Relaxed structures: Fm-3m Rb2S(111) on P-3m1 Ge2Sb2Te5(0001)

4 cells of Rb2S(111) on 7 of Ge2Sb2Te5(0001), with [01-1] along [5-4-10]; the film is strained by +2.9% and +2.9% in the plane and −2.5% along its normal. The learned potential PET-MAD placed the film on the substrate, for up to three pairs of terminations. DFT then relaxed up to 6 Å on each side of the interface, with the rest of the substrate held and the rest of the film rigid, and the same atoms of each slab alone.

The interface (28 Ge, 40 Rb, 20 S, 28 Sb and 70 Te atoms), relaxed in r2SCAN+rVV10:
186
Lattice="-2.1216 11.0243 0 -8.4865 -7.3495 0 0 0 69.12" pbc="T T F"
Te -8.483 -2.448 7.365
Te -4.24 -2.448 7.365
Te -6.362 1.227 7.365
Te -2.118 1.227 7.365
Te -8.483 4.902 7.365
Te -4.24 4.902 7.365
Te -2.118 8.577 7.365
Sb -8.481 -7.346 9.071
Sb -6.359 -3.671 9.071
Sb -8.481 0.004 9.071
Sb -4.238 0.004 9.071
Sb -6.359 3.679 9.071
Sb -2.116 3.679 9.071
Sb -4.238 7.353 9.071
Te -8.485 -4.897 11.086
Te -6.363 -1.223 11.086
Te -2.12 -1.223 11.086
Te -8.485 2.452 11.086
Te -4.241 2.452 11.086
Te -6.363 6.127 11.086
Te -2.12 6.127 11.086
Ge -8.486 -2.45 12.746
Ge -4.243 -2.45 12.746
Ge -6.365 1.225 12.746
Ge -2.122 1.225 12.746
Ge -8.486 4.9 12.746
Ge -4.243 4.9 12.746
Ge -2.122 8.575 12.746
Te -6.365 -3.675 14.465
Te -8.486 0 14.465
Te -4.243 0 14.465
Te 0 0 14.465
Te -6.365 3.675 14.465
Te -2.122 3.675 14.465
Te -4.243 7.349 14.465
Ge -8.486 -4.9 16.184
Ge -6.365 -1.225 16.184
Ge -2.122 -1.225 16.184
Ge -8.486 2.45 16.184
Ge -4.243 2.45 16.184
Ge -6.365 6.125 16.184
Ge -2.122 6.125 16.184
Te -8.486 -2.45 17.843
Te -4.243 -2.45 17.843
Te -6.365 1.225 17.843
Te -2.122 1.225 17.843
Te -8.486 4.9 17.843
Te -4.243 4.9 17.843
Te -2.122 8.575 17.843
Sb -6.365 -3.675 19.872
Sb -8.486 0 19.872
Sb -4.243 0 19.872
Sb 0 0 19.872
Sb -6.365 3.675 19.872
Sb -2.122 3.675 19.872
Sb -4.243 7.349 19.872
Te -8.486 -4.9 21.575
Te -6.365 -1.225 21.575
Te -2.122 -1.225 21.575
Te -8.486 2.45 21.575
Te -4.243 2.45 21.575
Te -6.365 6.125 21.575
Te -2.122 6.125 21.575
Te -8.486 -2.45 24.685
Te -4.243 -2.45 24.685
Te -6.365 1.225 24.685
Te -2.122 1.225 24.685
Te -8.486 4.9 24.685
Te -4.243 4.9 24.685
Te -2.122 8.575 24.685
Sb -6.365 -3.675 26.388
Sb -8.486 0 26.388
Sb -4.243 0 26.388
Sb 0 0 26.388
Sb -6.365 3.675 26.388
Sb -2.122 3.675 26.388
Sb -4.243 7.349 26.388
Te -8.486 -4.9 28.417
Te -6.365 -1.225 28.417
Te -2.122 -1.225 28.417
Te -8.486 2.45 28.417
Te -4.243 2.45 28.417
Te -6.365 6.125 28.417
Te -2.122 6.125 28.417
Ge -8.486 -2.45 30.076
Ge -4.243 -2.45 30.076
Ge -6.365 1.225 30.076
Ge -2.122 1.225 30.076
Ge -8.486 4.9 30.076
Ge -4.243 4.9 30.076
Ge -2.122 8.575 30.076
Te -6.365 -3.675 31.795
Te -8.486 0 31.795
Te -4.243 0 31.795
Te 0 0 31.795
Te -6.365 3.675 31.795
Te -2.122 3.675 31.795
Te -4.243 7.349 31.795
Ge -8.486 -4.9 33.514
Ge -6.365 -1.225 33.514
Ge -2.122 -1.225 33.514
Ge -8.486 2.45 33.514
Ge -4.243 2.45 33.514
Ge -6.365 6.125 33.514
Ge -2.122 6.125 33.514
Te -8.487 -2.444 35.197
Te -4.238 -2.447 35.187
Te -6.37 1.222 35.206
Te -2.134 1.22 35.197
Te -8.484 4.892 35.197
Te -4.256 4.902 35.187
Te -2.126 8.561 35.187
Sb -6.359 -3.649 37.179
Sb -8.516 0.01 37.216
Sb -4.238 -0.031 37.214
Sb -10.589 3.657 37.175
Sb -6.342 3.695 37.216
Sb -2.148 3.667 37.174
Sb -4.245 7.348 37.253
Te -8.491 -4.898 38.817
Te -6.396 -1.23 38.924
Te -2.087 -1.226 38.943
Te -4.225 2.427 38.919
Te -8.482 2.479 38.922
Te -2.146 6.092 38.945
Te -6.385 6.156 38.949
Rb -4.224 -1.253 42.084
Rb -9.536 0.596 42.084
Rb -5.277 4.278 42.083
Rb -8.463 -4.922 42.37
S -5.266 -4.308 43.219
S -1.046 -0.647 43.222
S -6.343 1.205 43.19
S -2.106 4.891 43.22
Rb -7.391 -1.824 44.206
Rb -3.195 1.808 44.205
Rb -8.441 3.625 44.207
Rb -4.217 7.327 44.218
Rb -5.273 -4.31 46.498
Rb -1.033 -0.639 46.501
Rb -6.336 1.202 46.495
Rb -2.097 4.879 46.499
S -7.398 -1.861 47.522
S -3.155 1.813 47.522
S -8.459 3.651 47.522
S -4.216 7.325 47.522
Rb -8.459 -4.923 48.569
Rb -4.215 -1.248 48.569
Rb -9.519 0.589 48.569
Rb -5.276 4.264 48.569
Rb -7.399 -1.858 50.822
Rb -3.156 1.817 50.822
Rb -8.46 3.654 50.822
Rb -4.217 7.329 50.822
S -8.459 -4.924 51.867
S -4.216 -1.249 51.867
S -9.52 0.588 51.867
S -5.277 4.263 51.867
Rb -5.276 -4.311 52.914
Rb -1.033 -0.636 52.914
Rb -6.337 1.202 52.914
Rb -2.094 4.876 52.914
Rb -8.46 -4.92 55.167
Rb -4.217 -1.245 55.167
Rb -9.521 0.592 55.167
Rb -5.278 4.267 55.167
S -5.277 -4.311 56.212
S -1.033 -0.636 56.212
S -6.338 1.201 56.212
S -2.094 4.876 56.212
Rb -7.398 -1.861 57.259
Rb -3.154 1.814 57.259
Rb -8.459 3.651 57.259
Rb -4.215 7.326 57.259
Rb -5.283 -4.309 59.511
Rb -1.04 -0.634 59.511
Rb -6.344 1.204 59.511
Rb -2.101 4.878 59.511
S -7.411 -1.861 60.596
S -3.167 1.814 60.596
S -8.472 3.651 60.596
S -4.228 7.326 60.596
Rb -8.465 -4.928 61.669
Rb -4.222 -1.253 61.669
Rb -9.526 0.584 61.669
Rb -5.283 4.259 61.669

The strained slab of Fm-3m Rb2S(111) alone (40 Rb and 20 S atoms), relaxed in r2SCAN+rVV10:
60
Lattice="-2.1216 11.0243 0 -8.4865 -7.3495 0 0 0 33.6" pbc="T T F"
Rb -8.467 -4.925 7.008
Rb -4.226 -1.251 7.008
Rb -9.528 0.587 7.008
Rb -5.285 4.262 7.007
S -5.287 -4.311 8.091
S -1.043 -0.635 8.091
S -6.348 1.202 8.089
S -2.104 4.877 8.091
Rb -7.404 -1.861 9.158
Rb -3.159 1.814 9.159
Rb -8.464 3.651 9.159
Rb -4.221 7.325 9.163
Rb -5.271 -4.315 11.429
Rb -1.03 -0.642 11.428
Rb -6.334 1.197 11.425
Rb -2.09 4.873 11.429
S -7.394 -1.866 12.445
S -3.15 1.809 12.445
S -8.454 3.646 12.445
S -4.211 7.321 12.445
Rb -8.454 -4.928 13.493
Rb -4.211 -1.253 13.493
Rb -9.515 0.584 13.493
Rb -5.271 4.259 13.493
Rb -7.395 -1.863 15.746
Rb -3.151 1.812 15.746
Rb -8.455 3.649 15.746
Rb -4.212 7.324 15.746
S -8.454 -4.929 16.79
S -4.211 -1.254 16.79
S -9.515 0.584 16.79
S -5.272 4.258 16.79
Rb -5.271 -4.315 17.838
Rb -1.028 -0.641 17.838
Rb -6.332 1.197 17.838
Rb -2.089 4.871 17.838
Rb -8.455 -4.925 20.091
Rb -4.212 -1.25 20.091
Rb -9.516 0.587 20.091
Rb -5.273 4.262 20.091
S -5.272 -4.316 21.135
S -1.029 -0.641 21.135
S -6.333 1.196 21.135
S -2.09 4.871 21.135
Rb -7.393 -1.866 22.183
Rb -3.15 1.809 22.183
Rb -8.454 3.647 22.183
Rb -4.211 7.321 22.183
Rb -5.279 -4.314 24.434
Rb -1.035 -0.639 24.434
Rb -6.339 1.199 24.434
Rb -2.096 4.873 24.434
S -7.406 -1.866 25.519
S -3.163 1.809 25.519
S -8.467 3.646 25.519
S -4.224 7.321 25.519
Rb -8.46 -4.933 26.593
Rb -4.217 -1.258 26.593
Rb -9.521 0.579 26.593
Rb -5.278 4.254 26.593
